Relaxed structures: Nb(110) on Al2O3(01−12) (corundum structure)

The metal film is strained to fit the substrate, and the learned potential PET-MAD placed it. DFT then relaxed the substrate's upper half and the film's two nearest planes, with the rest of the film rigid.

The strained film alone (24 Nb atoms), relaxed in r2SCAN+rVV10:
24
Lattice="4.7521 0 0 0 10.241 0 0 0 29.0647" pbc="T T F"
Nb 3.519 0.707 16.681
Nb 1.116 2.427 16.688
Nb 3.542 4.136 16.686
Nb 1.208 5.824 16.689
Nb 3.618 7.546 16.688
Nb 1.203 9.255 16.682
Nb 1.165 0.709 18.814
Nb 3.531 2.416 18.81
Nb 1.171 4.126 18.822
Nb 3.573 5.832 18.813
Nb 1.207 7.539 18.807
Nb 3.569 9.246 18.816
Nb 3.557 0.709 21.076
Nb 1.181 2.415 21.076
Nb 3.557 4.122 21.076
Nb 1.181 5.829 21.076
Nb 3.557 7.536 21.076
Nb 1.181 9.243 21.076
Nb 1.181 0.709 23.406
Nb 3.557 2.415 23.406
Nb 1.181 4.122 23.406
Nb 3.557 5.829 23.406
Nb 1.181 7.536 23.406
Nb 3.557 9.243 23.406

The substrate's slab alone (24 Al and 36 O atoms), relaxed in r2SCAN+rVV10:
60
Lattice="4.7521 0 0 0 10.241 0 0 0 29.0647" pbc="T T F"
O 0.765 1.453 5.5
O 1.61 4.013 5.5
O 0.765 6.573 5.5
O 1.61 9.133 5.5
Al 2.241 0.559 5.905
Al 0.134 3.12 5.905
Al 2.241 5.68 5.905
Al 0.134 8.24 5.905
O 3.305 2.035 6.42
O 3.822 4.595 6.42
O 3.305 7.155 6.42
O 3.822 9.716 6.42
Al 4.736 0.916 7.186
Al 2.391 3.477 7.186
Al 4.736 6.037 7.186
Al 2.391 8.597 7.186
O 1.642 0.176 7.635
O 0.733 2.736 7.635
O 1.642 5.297 7.635
O 0.733 7.857 7.635
O 4.014 1.002 8.912
O 3.113 3.562 8.912
O 4.014 6.122 8.912
O 3.113 8.683 8.912
Al 2.374 0.23 9.304
Al 0.002 2.791 9.304
Al 2.374 5.351 9.304
Al 0.002 7.911 9.304
O 1.456 1.672 9.998
O 0.92 4.233 9.998
O 1.456 6.793 9.998
O 0.92 9.353 9.998
Al 0.002 0.554 10.691
Al 2.374 3.115 10.691
Al 0.002 5.675 10.691
Al 2.374 8.235 10.691
O 4.014 2.343 11.082
O 3.113 4.903 11.082
O 4.014 7.463 11.082
O 3.113 10.024 11.082
O 0.733 0.609 12.359
O 1.643 3.169 12.359
O 0.733 5.729 12.359
O 1.643 8.289 12.359
Al 4.736 2.429 12.808
Al 2.391 4.989 12.808
Al 4.736 7.549 12.808
Al 2.391 10.109 12.808
O 3.305 1.31 13.573
O 3.822 3.87 13.573
O 3.305 6.431 13.573
O 3.822 8.991 13.573
Al 0.134 0.226 14.088
Al 2.241 2.786 14.088
Al 0.134 5.346 14.088
Al 2.241 7.906 14.088
O 0.765 1.893 14.493
O 1.61 4.453 14.493
O 0.765 7.013 14.493
O 1.61 9.574 14.493

The strained film alone (24 Nb atoms), relaxed in r2SCAN+rVV10:
24
Lattice="4.7521 0 0 0 10.241 0 0 0 29.0647" pbc="T T F"
Nb 3.861 0.822 17.074
Nb 1.485 2.529 17.074
Nb 3.861 4.235 17.074
Nb 1.485 5.942 17.074
Nb 3.861 7.649 17.074
Nb 1.485 9.356 17.074
Nb 1.485 0.816 19.193
Nb 3.861 2.523 19.193
Nb 1.485 4.23 19.193
Nb 3.861 5.937 19.193
Nb 1.485 7.644 19.193
Nb 3.861 9.351 19.193
Nb 3.865 0.813 21.439
Nb 1.489 2.52 21.439
Nb 3.865 4.227 21.439
Nb 1.489 5.934 21.439
Nb 3.865 7.641 21.439
Nb 1.489 9.348 21.439
Nb 1.489 0.813 23.769
Nb 3.865 2.52 23.769
Nb 1.489 4.227 23.769
Nb 3.865 5.934 23.769
Nb 1.489 7.641 23.769
Nb 3.865 9.348 23.769
